Relaxed structures from a DFT study of Ag at the Σ13 (431)[-111] symmetric tilt grain boundary in fcc Cu

They can include metastable forms and reference structures, such as a clean host or a free molecule. Learned potentials proposed many of the starting structures, and made any amorphous part.

A periodic cell (1 Ag and 203 Cu atoms), relaxed in r2SCAN with the first 30 atoms held:
204
Lattice="8.2576 5.2632 0 -2.0644 10.5264 0 0 0 24.3957" pbc="T T T"
Cu -0.011 1.46 0
Cu 4.099 2.841 0
Cu 1.796 4.2 0
Cu 4.048 5.269 0
Cu 2.053 6.723 0
Cu -0.03 8.105 0
Cu 6.164 8.105 0
Cu 3.86 9.463 0
Cu -0.081 10.531 0
Cu 6.112 10.532 0
Cu 4.118 11.986 0
Cu 5.925 14.727 0
Cu 0.014 5.767 1.167
Cu 6.208 5.767 1.167
Cu 2.079 11.029 1.167
Cu 2.089 2.034 1.319
Cu 4.154 7.297 1.319
Cu 6.218 12.56 1.319
Cu -0.046 3.351 1.593
Cu 2.018 8.614 1.593
Cu 4.084 13.877 1.593
Cu -0.046 3.351 22.803
Cu 2.018 8.614 22.803
Cu 4.084 13.877 22.803
Cu 2.089 2.034 23.076
Cu 4.154 7.297 23.076
Cu 6.218 12.56 23.076
Cu 0.014 5.767 23.229
Cu 6.208 5.767 23.229
Cu 2.079 11.029 23.229
Cu 4.132 4.709 2.21
Cu 0.005 9.966 2.209
Cu 6.195 9.966 2.212
Cu 0.052 0.902 2.385
Cu 2.116 6.171 2.391
Cu 4.18 11.427 2.39
Cu 0.014 7.6 2.749
Cu 2.08 12.87 2.744
Cu 6.208 7.603 2.751
Cu 2.033 3.764 3.059
Cu 4.097 9.023 3.072
Cu 6.162 14.286 3.061
Cu 0.019 5.147 3.511
Cu 6.212 5.153 3.508
Cu 2.085 10.417 3.516
Cu 2.09 1.346 3.782
Cu 4.151 6.607 3.801
Cu 6.216 11.863 3.799
Cu 0.004 2.731 4.133
Cu 2.07 8 4.138
Cu 4.135 13.26 4.125
Cu 4.119 4.141 4.554
Cu -0.006 9.397 4.553
Cu 6.186 9.401 4.566
Cu 0.014 0.307 4.847
Cu 2.082 5.574 4.855
Cu 4.149 10.836 4.864
Cu 0.019 6.975 5.202
Cu 6.209 6.988 5.21
Cu 2.09 12.26 5.203
Cu 2.059 3.149 5.551
Cu 4.126 8.403 5.57
Cu 6.191 13.661 5.552
Cu 0.004 4.541 5.934
Cu 6.184 4.544 5.918
Cu 2.07 9.814 5.944
Cu 0.014 11.264 6.198
Cu 4.134 5.983 6.254
Cu 6.21 11.248 6.264
Cu 0.015 2.121 6.624
Cu 2.084 7.388 6.624
Cu 4.164 12.663 6.616
Cu 0 8.762 6.947
Cu 4.124 3.547 6.972
Cu 6.191 8.8 6.987
Cu 2.055 4.974 7.326
Cu 4.139 10.218 7.331
Cu 6.136 15.47 7.298
Cu 0.021 6.384 7.64
Cu 6.197 6.387 7.628
Cu 2.138 11.679 7.628
Cu 2.062 2.599 8.031
Cu 4.141 7.781 8.059
Cu 6.212 13.071 8.063
Cu -0.021 3.932 8.392
Cu 2.101 9.16 8.399
Cu 4.1 14.448 8.392
Cu 4.103 5.367 8.682
Cu 6.19 10.645 8.689
Ag -0.006 10.651 8.699
Cu -0.024 1.542 9.133
Cu 2.101 6.76 9.142
Cu 4.197 12.043 9.116
Cu 4.105 2.923 9.444
Cu -0.006 8.143 9.481
Cu 6.176 8.195 9.453
Cu 2.01 4.351 9.815
Cu 4.106 9.62 9.803
Cu 6.093 14.875 9.845
Cu 0.002 5.798 10.001
Cu 6.163 5.823 9.986
Cu 2.16 11.11 10.046
Cu 4.166 7.179 10.608
Cu 6.239 12.432 10.625
Cu 2.126 1.919 10.686
Cu -0.027 3.232 10.898
Cu 2.04 8.511 10.886
Cu 4.08 13.74 10.889
Cu 4.1 4.759 11.037
Cu 6.178 10.022 11.046
Cu -0.028 9.987 11.114
Cu 0.249 1.052 12.211
Cu 2.065 3.826 12.22
Cu 6.262 5.247 12.198
Cu 0.067 5.261 12.221
Cu 2.323 6.335 12.179
Cu 0.023 7.678 12.228
Cu 6.21 7.679 12.202
Cu 4.125 9.07 12.203
Cu 2.116 10.522 12.248
Cu 4.379 11.583 12.193
Cu 2.086 12.953 12.223
Cu 6.184 14.315 12.23
Cu 4.103 4.763 13.374
Cu -0.036 10.018 13.422
Cu 6.163 10.014 13.377
Cu -0.037 3.224 13.528
Cu 2.027 8.483 13.534
Cu 4.091 13.751 13.534
Cu 2.1 1.911 13.791
Cu 4.162 7.175 13.794
Cu 6.222 12.424 13.808
Cu -0.014 5.813 14.432
Cu 6.183 5.819 14.413
Cu 2.044 11.088 14.45
Cu 2.004 4.356 14.608
Cu 4.062 9.623 14.598
Cu 6.125 14.874 14.618
Cu 4.105 2.927 14.964
Cu -0.025 8.174 14.976
Cu 6.17 8.181 14.96
Cu 0.027 1.496 15.275
Cu 2.089 6.761 15.283
Cu 4.151 12.028 15.286
Cu 4.104 5.375 15.721
Cu -0.031 10.635 15.746
Cu 6.163 10.631 15.725
Cu -0.03 3.915 16.014
Cu 2.033 9.182 16.017
Cu 4.097 14.449 16.016
Cu 2.055 2.527 16.345
Cu 4.119 7.793 16.341
Cu 6.181 13.05 16.352
Cu 0.003 6.38 16.779
Cu 6.198 6.384 16.767
Cu 2.068 11.653 16.786
Cu 2.043 4.95 17.073
Cu 4.105 10.215 17.072
Cu 6.169 15.476 17.079
Cu 4.108 3.539 17.421
Cu -0.022 8.795 17.427
Cu 6.173 8.797 17.419
Cu 0.003 2.12 17.775
Cu 2.067 7.385 17.776
Cu 4.131 12.651 17.78
Cu 4.126 5.981 18.14
Cu 6.188 11.24 18.144
Cu -0.004 11.243 18.151
Cu -0.01 4.536 18.469
Cu 6.183 4.541 18.469
Cu 2.054 9.803 18.471
Cu 2.049 3.133 18.835
Cu 4.113 8.397 18.832
Cu 6.176 13.659 18.839
Cu 0.006 6.982 19.192
Cu 6.2 6.984 19.187
Cu 2.071 12.25 19.196
Cu 0.008 0.304 19.541
Cu 2.073 5.568 19.537
Cu 4.136 10.831 19.538
Cu 4.112 4.136 19.837
Cu -0.018 9.396 19.84
Cu 6.176 9.396 19.837
Cu -0.002 2.727 20.265
Cu 2.062 7.991 20.265
Cu 4.126 13.256 20.267
Cu 2.081 1.336 20.601
Cu 4.145 6.599 20.596
Cu 6.209 11.861 20.599
Cu 0.014 5.147 20.886
Cu 6.207 5.149 20.886
Cu 2.078 10.411 20.887
Cu 2.028 3.758 21.328
Cu 4.092 9.02 21.328
Cu 6.156 14.284 21.331
Cu 0.01 7.599 21.646
Cu 6.203 7.599 21.645
Cu 2.075 12.864 21.648
Cu 0.05 0.899 22.009
Cu 2.114 6.163 22.008
Cu 4.178 11.425 22.009
Cu 4.128 4.702 22.186
Cu -0.001 9.962 22.188
Cu 6.192 9.962 22.186

A slab (1 Ag and 203 Cu atoms), relaxed in r2SCAN with the first 30 atoms held:
204
Lattice="8.2576 5.2632 0 -2.0644 10.5264 0 0 0 36.46" pbc="T T F"
Cu -0.029 3.389 15.951
Cu 2.035 8.652 15.951
Cu 4.101 13.914 15.951
Cu 2.105 2.071 16.213
Cu 4.17 7.334 16.213
Cu 6.234 12.597 16.213
Cu 0.033 5.803 16.358
Cu 6.226 5.803 16.358
Cu 2.098 11.066 16.358
Cu -0.005 1.479 17.526
Cu 4.051 5.285 17.508
Cu 2.059 6.742 17.526
Cu -0.078 10.548 17.508
Cu 6.115 10.548 17.508
Cu 4.125 12.004 17.526
Cu 4.105 2.859 17.551
Cu 1.799 4.215 17.596
Cu -0.025 8.122 17.551
Cu 6.169 8.122 17.551
Cu 3.864 9.479 17.596
Cu 5.928 14.742 17.596
Cu 0.005 5.762 18.693
Cu 6.199 5.762 18.693
Cu 2.071 11.025 18.693
Cu 2.086 2.026 18.859
Cu 4.151 7.29 18.859
Cu 6.215 12.553 18.859
Cu -0.052 3.346 19.14
Cu 2.012 8.609 19.14
Cu 4.077 13.871 19.14
Cu 4.17 4.811 6.499
Cu 0.041 10.074 6.499
Cu 6.234 10.075 6.499
Cu 0.015 3.401 6.796
Cu 2.079 8.664 6.796
Cu 4.143 13.928 6.796
Cu 2.069 1.975 7.096
Cu 4.134 7.238 7.096
Cu 6.198 12.501 7.095
Cu 0.016 5.821 7.393
Cu 6.209 5.821 7.393
Cu 2.08 11.085 7.393
Cu 2.07 4.393 7.723
Cu 4.135 9.656 7.724
Cu 6.199 14.92 7.724
Cu 4.126 2.949 8.06
Cu -0.003 8.212 8.06
Cu 6.19 8.212 8.06
Cu -0.001 1.538 8.404
Cu 2.064 6.801 8.404
Cu 4.128 12.064 8.404
Cu 4.125 5.416 8.816
Cu -0.004 10.679 8.816
Cu 6.19 10.68 8.816
Cu 0.013 3.988 9.157
Cu 6.206 3.988 9.158
Cu 2.077 9.251 9.157
Cu 2.073 2.583 9.514
Cu 4.137 7.846 9.514
Cu 6.202 13.109 9.514
Cu 0.024 6.426 9.843
Cu 6.217 6.426 9.843
Cu 2.088 11.689 9.843
Cu 2.081 5.009 10.207
Cu 4.146 10.273 10.207
Cu 6.21 15.536 10.207
Cu 4.14 3.582 10.53
Cu 0.011 8.846 10.53
Cu 6.205 8.846 10.53
Cu 0.019 2.17 10.908
Cu 2.084 7.433 10.908
Cu 4.148 12.697 10.908
Cu 4.155 6.024 11.251
Cu 0.026 11.287 11.251
Cu 6.219 11.287 11.251
Cu 0.022 4.595 11.588
Cu 6.215 4.595 11.588
Cu 2.086 9.858 11.588
Cu 2.074 3.185 11.972
Cu 4.138 8.448 11.972
Cu 6.203 13.711 11.972
Cu 0.031 7.028 12.297
Cu 6.224 7.028 12.297
Cu 2.095 12.291 12.297
Cu 0.039 0.353 12.669
Cu 2.104 5.617 12.669
Cu 4.168 10.88 12.669
Cu 4.141 4.178 12.952
Cu 0.012 9.441 12.953
Cu 6.205 9.441 12.952
Cu 0.018 2.779 13.398
Cu 2.083 8.042 13.397
Cu 4.147 13.305 13.398
Cu 2.107 1.383 13.715
Cu 4.172 6.647 13.715
Cu 6.236 11.91 13.715
Cu 0.046 5.196 14.009
Cu 6.24 5.196 14.009
Cu 2.111 10.459 14.009
Cu 2.052 3.8 14.466
Cu 4.116 9.063 14.466
Cu 6.181 14.326 14.467
Cu 0.03 7.641 14.771
Cu 6.223 7.641 14.771
Cu 2.094 12.904 14.771
Cu 0.075 0.946 15.131
Cu 2.139 6.209 15.132
Cu 4.204 11.472 15.131
Cu 4.161 4.747 15.293
Cu 0.032 10.011 15.293
Cu 6.226 10.01 15.293
Cu 4.115 4.695 19.724
Cu -0.014 9.957 19.724
Cu 6.179 9.957 19.724
Cu 0.04 0.892 19.913
Cu 2.105 6.156 19.914
Cu 4.169 11.42 19.915
Cu 0.002 7.591 20.291
Cu 6.195 7.591 20.293
Cu 2.066 12.855 20.292
Cu 2.021 3.752 20.602
Cu 4.085 9.016 20.602
Cu 6.149 14.279 20.601
Cu 0.003 5.144 21.045
Cu 6.197 5.145 21.047
Cu 2.068 10.408 21.045
Cu 2.072 1.326 21.338
Cu 4.136 6.589 21.34
Cu 6.201 11.852 21.339
Cu -0.011 2.721 21.668
Cu 2.054 7.985 21.667
Cu 4.118 13.25 21.668
Cu 4.11 4.129 22.089
Cu -0.019 9.391 22.087
Cu 6.173 9.391 22.088
Cu 0.003 0.299 22.384
Cu 2.068 5.563 22.384
Cu 4.131 10.827 22.384
Cu -0.003 6.975 22.757
Cu 6.189 6.974 22.761
Cu 2.061 12.24 22.758
Cu 2.045 3.131 23.089
Cu 4.11 8.395 23.089
Cu 6.175 13.658 23.088
Cu -0.012 4.54 23.464
Cu 6.183 4.543 23.47
Cu 2.053 9.804 23.463
Cu 4.122 5.968 23.804
Cu -0.009 11.23 23.799
Cu 6.185 11.231 23.8
Cu -0.013 2.118 24.144
Cu 2.055 7.383 24.143
Cu 4.118 12.649 24.144
Cu 4.112 3.534 24.515
Cu -0.016 8.796 24.513
Cu 6.175 8.794 24.514
Cu 2.052 4.954 24.846
Cu 4.115 10.219 24.847
Cu 6.181 15.481 24.847
Cu -0.011 6.369 25.206
Cu 6.181 6.368 25.22
Cu 2.052 11.631 25.205
Cu 2.043 2.517 25.553
Cu 4.11 7.785 25.557
Cu 6.175 13.049 25.553
Cu -0.023 3.935 25.91
Cu 6.174 3.942 25.923
Cu 2.045 9.2 25.914
Cu 4.113 5.363 26.259
Cu -0.019 10.624 26.255
Cu 6.173 10.623 26.252
Cu -0.017 1.513 26.611
Cu 2.053 6.779 26.606
Cu 4.116 12.044 26.604
Cu 4.102 2.926 26.946
Cu -0.022 8.195 26.949
Cu 6.167 8.192 26.953
Cu 2.034 4.337 27.281
Cu 4.107 9.607 27.289
Cu 6.172 14.87 27.291
Cu -0.037 5.764 27.636
Cu 2.028 11.028 27.64
Cu 6.155 5.76 27.685
Cu 6.16 12.415 28.046
Cu 2.029 1.886 28.056
Cu 4.096 7.155 28.062
Cu -0.034 3.302 28.386
Cu 2.031 8.565 28.392
Cu 4.095 13.83 28.388
Cu 4.064 4.732 28.701
Cu -0.023 10.007 28.733
Cu 6.163 10.023 28.729
Cu -0.018 0.907 29.061
Cu 2.04 6.17 29.056
Cu 4.108 11.443 29.058
Cu -0.021 7.581 29.36
Cu 6.173 7.635 29.365
Cu 2.036 12.853 29.365
Cu 2.034 3.749 29.658
Cu 4.106 9.028 29.657
Cu 6.2 14.26 29.651
Cu 0.003 5.155 29.957
Cu 2.072 10.428 29.959
Ag 6.105 5.146 30.262

A slab (1 Ag and 204 Cu atoms), relaxed in r2SCAN with the first 30 atoms held:
205
Lattice="8.2576 5.2632 0 -2.0644 10.5264 0 0 0 36.46" pbc="T T F"
Cu -0.029 3.389 15.951
Cu 2.035 8.652 15.951
Cu 4.101 13.914 15.951
Cu 2.105 2.071 16.213
Cu 4.17 7.334 16.213
Cu 6.234 12.597 16.213
Cu 0.033 5.803 16.358
Cu 6.226 5.803 16.358
Cu 2.098 11.066 16.358
Cu -0.005 1.479 17.526
Cu 4.051 5.285 17.508
Cu 2.059 6.742 17.526
Cu -0.078 10.548 17.508
Cu 6.115 10.548 17.508
Cu 4.125 12.004 17.526
Cu 4.105 2.859 17.551
Cu 1.799 4.215 17.596
Cu -0.025 8.122 17.551
Cu 6.169 8.122 17.551
Cu 3.864 9.479 17.596
Cu 5.928 14.742 17.596
Cu 0.005 5.762 18.693
Cu 6.199 5.762 18.693
Cu 2.071 11.025 18.693
Cu 2.086 2.026 18.859
Cu 4.151 7.29 18.859
Cu 6.215 12.553 18.859
Cu -0.052 3.346 19.14
Cu 2.012 8.609 19.14
Cu 4.077 13.871 19.14
Cu 4.17 4.812 6.5
Cu 0.04 10.075 6.501
Cu 6.234 10.074 6.501
Cu 0.014 3.401 6.797
Cu 2.079 8.665 6.798
Cu 4.143 13.928 6.797
Cu 2.069 1.975 7.097
Cu 4.133 7.239 7.096
Cu 6.198 12.502 7.096
Cu 0.015 5.821 7.394
Cu 6.208 5.822 7.393
Cu 2.079 11.085 7.394
Cu 2.07 4.394 7.725
Cu 4.134 9.657 7.725
Cu 6.198 14.92 7.724
Cu 4.125 2.949 8.06
Cu -0.003 8.212 8.061
Cu 6.19 8.212 8.062
Cu -0.001 1.538 8.405
Cu 2.064 6.801 8.405
Cu 4.128 12.065 8.405
Cu 4.125 5.417 8.817
Cu -0.004 10.679 8.817
Cu 6.189 10.68 8.817
Cu 0.012 3.988 9.158
Cu 6.205 3.989 9.158
Cu 2.076 9.252 9.158
Cu 2.072 2.583 9.515
Cu 4.137 7.847 9.515
Cu 6.201 13.11 9.514
Cu 0.023 6.426 9.845
Cu 6.216 6.426 9.844
Cu 2.087 11.689 9.844
Cu 2.081 5.009 10.208
Cu 4.145 10.273 10.208
Cu 6.209 15.536 10.208
Cu 4.14 3.583 10.53
Cu 0.011 8.846 10.531
Cu 6.204 8.846 10.531
Cu 0.019 2.17 10.908
Cu 2.083 7.434 10.908
Cu 4.147 12.697 10.908
Cu 4.154 6.024 11.251
Cu 0.025 11.287 11.251
Cu 6.218 11.287 11.251
Cu 0.021 4.595 11.589
Cu 6.215 4.595 11.589
Cu 2.086 9.858 11.589
Cu 2.074 3.185 11.972
Cu 4.138 8.448 11.972
Cu 6.202 13.711 11.972
Cu 0.031 7.028 12.298
Cu 6.224 7.028 12.298
Cu 2.095 12.292 12.297
Cu 0.039 0.354 12.669
Cu 2.103 5.617 12.67
Cu 4.168 10.88 12.669
Cu 4.14 4.178 12.952
Cu 0.011 9.441 12.953
Cu 6.204 9.441 12.953
Cu 0.018 2.778 13.398
Cu 2.082 8.042 13.397
Cu 4.147 13.305 13.397
Cu 2.107 1.383 13.716
Cu 4.172 6.647 13.716
Cu 6.236 11.91 13.715
Cu 0.046 5.195 14.009
Cu 6.239 5.195 14.009
Cu 2.11 10.459 14.009
Cu 2.052 3.8 14.466
Cu 4.116 9.064 14.468
Cu 6.18 14.326 14.466
Cu 0.03 7.641 14.772
Cu 6.223 7.641 14.772
Cu 2.094 12.904 14.771
Cu 0.074 0.946 15.132
Cu 2.139 6.21 15.132
Cu 4.203 11.473 15.132
Cu 4.162 4.747 15.293
Cu 0.032 10.01 15.294
Cu 6.225 10.011 15.293
Cu 4.113 4.696 19.724
Cu -0.015 9.958 19.724
Cu 6.178 9.959 19.724
Cu 0.039 0.894 19.914
Cu 2.103 6.158 19.915
Cu 4.167 11.42 19.915
Cu 0.001 7.592 20.293
Cu 6.194 7.593 20.292
Cu 2.065 12.856 20.289
Cu 2.019 3.753 20.601
Cu 4.084 9.017 20.602
Cu 6.148 14.28 20.6
Cu 0.001 5.146 21.046
Cu 6.194 5.146 21.044
Cu 2.066 10.41 21.046
Cu 2.069 1.328 21.341
Cu 4.133 6.591 21.34
Cu 6.198 11.854 21.338
Cu -0.013 2.725 21.668
Cu 2.052 7.989 21.669
Cu 4.115 13.251 21.668
Cu 4.105 4.131 22.087
Cu -0.023 9.394 22.089
Cu 6.172 9.393 22.09
Cu 0 0.302 22.383
Cu 2.064 5.565 22.383
Cu 4.129 10.829 22.387
Cu -0.006 6.977 22.761
Cu 6.187 6.979 22.757
Cu 2.058 12.242 22.754
Cu 2.043 3.133 23.09
Cu 4.108 8.398 23.091
Cu 6.171 13.659 23.087
Cu -0.015 4.544 23.468
Cu 6.177 4.544 23.463
Cu 2.05 9.808 23.466
Cu 4.115 5.971 23.8
Cu -0.012 11.234 23.805
Cu 6.181 11.233 23.8
Cu -0.014 2.124 24.142
Cu 2.05 7.386 24.143
Cu 4.114 12.65 24.144
Cu 4.107 3.536 24.514
Cu -0.021 8.799 24.515
Cu 6.174 8.8 24.519
Cu 2.046 4.957 24.843
Cu 6.175 15.482 24.842
Cu 4.112 10.222 24.852
Cu -0.017 6.371 25.213
Cu 6.173 6.373 25.204
Cu 2.049 11.639 25.204
Cu 2.043 2.527 25.558
Cu 4.106 7.789 25.559
Cu 6.171 13.048 25.553
Cu -0.022 3.94 25.921
Cu 6.166 3.94 25.91
Cu 2.04 9.205 25.914
Cu 4.101 5.364 26.253
Cu -0.025 10.625 26.263
Cu 6.169 10.629 26.262
Cu -0.026 1.517 26.597
Cu 2.045 6.783 26.602
Cu 4.115 12.051 26.608
Cu 4.104 2.936 26.962
Cu -0.029 8.197 26.955
Cu 6.165 8.198 26.957
Cu 2.039 4.355 27.292
Cu 4.104 9.611 27.293
Cu 6.16 14.864 27.281
Cu -0.043 5.766 27.648
Cu 6.142 5.765 27.637
Cu 2.036 11.033 27.635
Cu 2.019 1.913 28.019
Cu 4.085 7.157 28.055
Cu 6.156 12.426 28.062
Cu -0.046 3.307 28.405
Cu 2.028 8.569 28.39
Cu 4.088 13.832 28.398
Cu 4.093 4.754 28.73
Cu -0.034 9.981 28.727
Cu 6.16 10.015 28.743
Cu -0.072 0.904 29.042
Cu 2.039 6.178 29.058
Cu 4.106 11.44 29.056
Cu -0.032 7.581 29.371
Cu 6.145 7.592 29.367
Cu 2.047 12.871 29.407
Cu 2.044 3.776 29.688
Cu 4.098 9.026 29.655
Cu 6.168 14.296 29.672
Cu 0.004 5.164 29.97
Cu 6.174 5.159 29.969
Cu 2.071 10.426 29.987
Ag 1.974 1.3 30.596

A slab (1 Ag and 203 Cu atoms), relaxed in r2SCAN with the first 30 atoms held:
204
Lattice="8.2576 5.2632 0 -2.0644 10.5264 0 0 0 36.46" pbc="T T F"
Cu -0.029 3.389 15.951
Cu 2.035 8.652 15.951
Cu 4.101 13.914 15.951
Cu 2.105 2.071 16.213
Cu 4.17 7.334 16.213
Cu 6.234 12.597 16.213
Cu 0.033 5.803 16.358
Cu 6.226 5.803 16.358
Cu 2.098 11.066 16.358
Cu -0.005 1.479 17.526
Cu 4.051 5.285 17.508
Cu 2.059 6.742 17.526
Cu -0.078 10.548 17.508
Cu 6.115 10.548 17.508
Cu 4.125 12.004 17.526
Cu 4.105 2.859 17.551
Cu 1.799 4.215 17.596
Cu -0.025 8.122 17.551
Cu 6.169 8.122 17.551
Cu 3.864 9.479 17.596
Cu 5.928 14.742 17.596
Cu 0.005 5.762 18.693
Cu 6.199 5.762 18.693
Cu 2.071 11.025 18.693
Cu 2.086 2.026 18.859
Cu 4.151 7.29 18.859
Cu 6.215 12.553 18.859
Cu -0.052 3.346 19.14
Cu 2.012 8.609 19.14
Cu 4.077 13.871 19.14
Cu 4.17 4.811 6.499
Cu 0.041 10.074 6.499
Cu 6.234 10.075 6.499
Cu 0.015 3.401 6.797
Cu 2.079 8.664 6.797
Cu 4.143 13.928 6.796
Cu 2.069 1.975 7.096
Cu 4.134 7.238 7.096
Cu 6.198 12.501 7.096
Cu 0.015 5.821 7.393
Cu 6.209 5.821 7.393
Cu 2.08 11.085 7.393
Cu 2.07 4.393 7.724
Cu 4.135 9.657 7.724
Cu 6.199 14.92 7.724
Cu 4.126 2.949 8.06
Cu -0.003 8.212 8.06
Cu 6.19 8.212 8.06
Cu -0.001 1.538 8.404
Cu 2.064 6.801 8.404
Cu 4.128 12.064 8.404
Cu 4.125 5.416 8.816
Cu -0.004 10.679 8.816
Cu 6.189 10.679 8.816
Cu 0.012 3.988 9.158
Cu 6.206 3.988 9.158
Cu 2.077 9.251 9.158
Cu 2.073 2.583 9.514
Cu 4.137 7.846 9.514
Cu 6.202 13.109 9.514
Cu 0.023 6.426 9.843
Cu 6.217 6.425 9.843
Cu 2.088 11.689 9.843
Cu 2.081 5.009 10.208
Cu 4.146 10.272 10.207
Cu 6.21 15.536 10.207
Cu 4.14 3.582 10.53
Cu 0.011 8.846 10.53
Cu 6.205 8.846 10.53
Cu 0.019 2.17 10.908
Cu 2.083 7.433 10.908
Cu 4.148 12.697 10.908
Cu 4.155 6.024 11.251
Cu 0.026 11.287 11.251
Cu 6.219 11.287 11.251
Cu 0.022 4.595 11.588
Cu 6.215 4.595 11.588
Cu 2.086 9.858 11.588
Cu 2.074 3.185 11.971
Cu 4.138 8.448 11.972
Cu 6.203 13.711 11.972
Cu 0.031 7.028 12.297
Cu 6.224 7.028 12.297
Cu 2.095 12.291 12.297
Cu 0.039 0.353 12.669
Cu 2.104 5.617 12.669
Cu 4.168 10.88 12.669
Cu 4.141 4.178 12.952
Cu 0.012 9.441 12.953
Cu 6.205 9.441 12.953
Cu 0.018 2.778 13.398
Cu 2.083 8.042 13.398
Cu 4.147 13.305 13.397
Cu 2.107 1.383 13.715
Cu 4.172 6.647 13.716
Cu 6.236 11.91 13.715
Cu 0.046 5.196 14.009
Cu 6.24 5.195 14.009
Cu 2.111 10.459 14.009
Cu 2.052 3.8 14.466
Cu 4.116 9.063 14.467
Cu 6.181 14.326 14.467
Cu 0.03 7.641 14.771
Cu 6.224 7.641 14.771
Cu 2.094 12.904 14.771
Cu 0.075 0.946 15.132
Cu 2.139 6.209 15.131
Cu 4.203 11.472 15.131
Cu 4.162 4.747 15.293
Cu 0.032 10.011 15.293
Cu 6.226 10.011 15.293
Cu 4.114 4.694 19.724
Cu -0.015 9.959 19.724
Cu 6.179 9.957 19.724
Cu 0.039 0.894 19.915
Cu 2.104 6.156 19.915
Cu 4.169 11.419 19.914
Cu 0.001 7.592 20.291
Cu 6.195 7.591 20.293
Cu 2.065 12.855 20.291
Cu 2.02 3.752 20.603
Cu 4.085 9.015 20.602
Cu 6.149 14.28 20.602
Cu 0.003 5.145 21.046
Cu 6.196 5.145 21.045
Cu 2.067 10.408 21.044
Cu 2.071 1.327 21.34
Cu 4.135 6.588 21.34
Cu 6.2 11.853 21.339
Cu -0.011 2.724 21.67
Cu 2.052 7.985 21.667
Cu 4.118 13.249 21.666
Cu 4.109 4.129 22.087
Cu -0.021 9.394 22.087
Cu 6.173 9.392 22.089
Cu 0.002 0.302 22.386
Cu 2.065 5.562 22.387
Cu 4.131 10.827 22.384
Cu -0.005 6.977 22.756
Cu 6.188 6.976 22.759
Cu 2.06 12.24 22.756
Cu 2.045 3.133 23.093
Cu 4.108 8.393 23.089
Cu 6.173 13.659 23.089
Cu -0.012 4.543 23.469
Cu 6.181 4.542 23.464
Cu 2.051 9.805 23.462
Cu 4.118 5.966 23.802
Cu -0.01 11.235 23.801
Cu 6.183 11.232 23.8
Cu -0.011 2.124 24.146
Cu 2.051 7.382 24.142
Cu 4.118 12.647 24.143
Cu 4.112 3.534 24.513
Cu -0.021 8.799 24.511
Cu 6.175 8.796 24.515
Cu 4.114 10.217 24.845
Cu 6.178 15.484 24.849
Cu 2.049 4.954 24.858
Cu -0.015 6.373 25.205
Cu 6.178 6.368 25.207
Cu 2.052 11.635 25.204
Cu 2.046 2.528 25.563
Cu 4.106 7.779 25.554
Cu 6.173 13.049 25.558
Cu -0.018 3.942 25.922
Cu 6.173 3.938 25.913
Cu 2.041 9.199 25.906
Cu 4.103 5.356 26.262
Cu -0.021 10.629 26.253
Cu 6.17 10.625 26.253
Cu -0.015 1.523 26.609
Cu 2.046 6.776 26.608
Cu 4.117 12.042 26.605
Cu -0.027 8.202 26.947
Cu 6.162 8.19 26.947
Cu 4.106 2.932 26.952
Cu 2.039 4.338 27.33
Cu 4.099 9.597 27.28
Cu 6.172 14.874 27.29
Cu -0.042 5.775 27.638
Cu 6.154 5.764 27.641
Cu 2.028 11.022 27.633
Cu 2.034 1.892 28.046
Cu 4.085 7.144 28.057
Cu 6.163 12.417 28.064
Cu -0.061 3.322 28.393
Cu 2.025 8.569 28.382
Cu 4.105 13.829 28.388
Cu 4.106 4.742 28.735
Cu -0.031 10.027 28.732
Cu 6.138 9.998 28.714
Cu -0.022 0.925 29.059
Cu 2.019 6.19 29.064
Cu 4.116 11.422 29.052
Cu -0.029 7.628 29.363
Cu 6.155 7.585 29.365
Cu 2.09 12.822 29.353
Cu 4.097 9.007 29.654
Cu 6.174 14.298 29.658
Ag 2.012 3.689 29.972
Cu -0.104 5.245 29.964
Cu 6.2 5.161 29.96
Cu 2.07 10.414 29.958
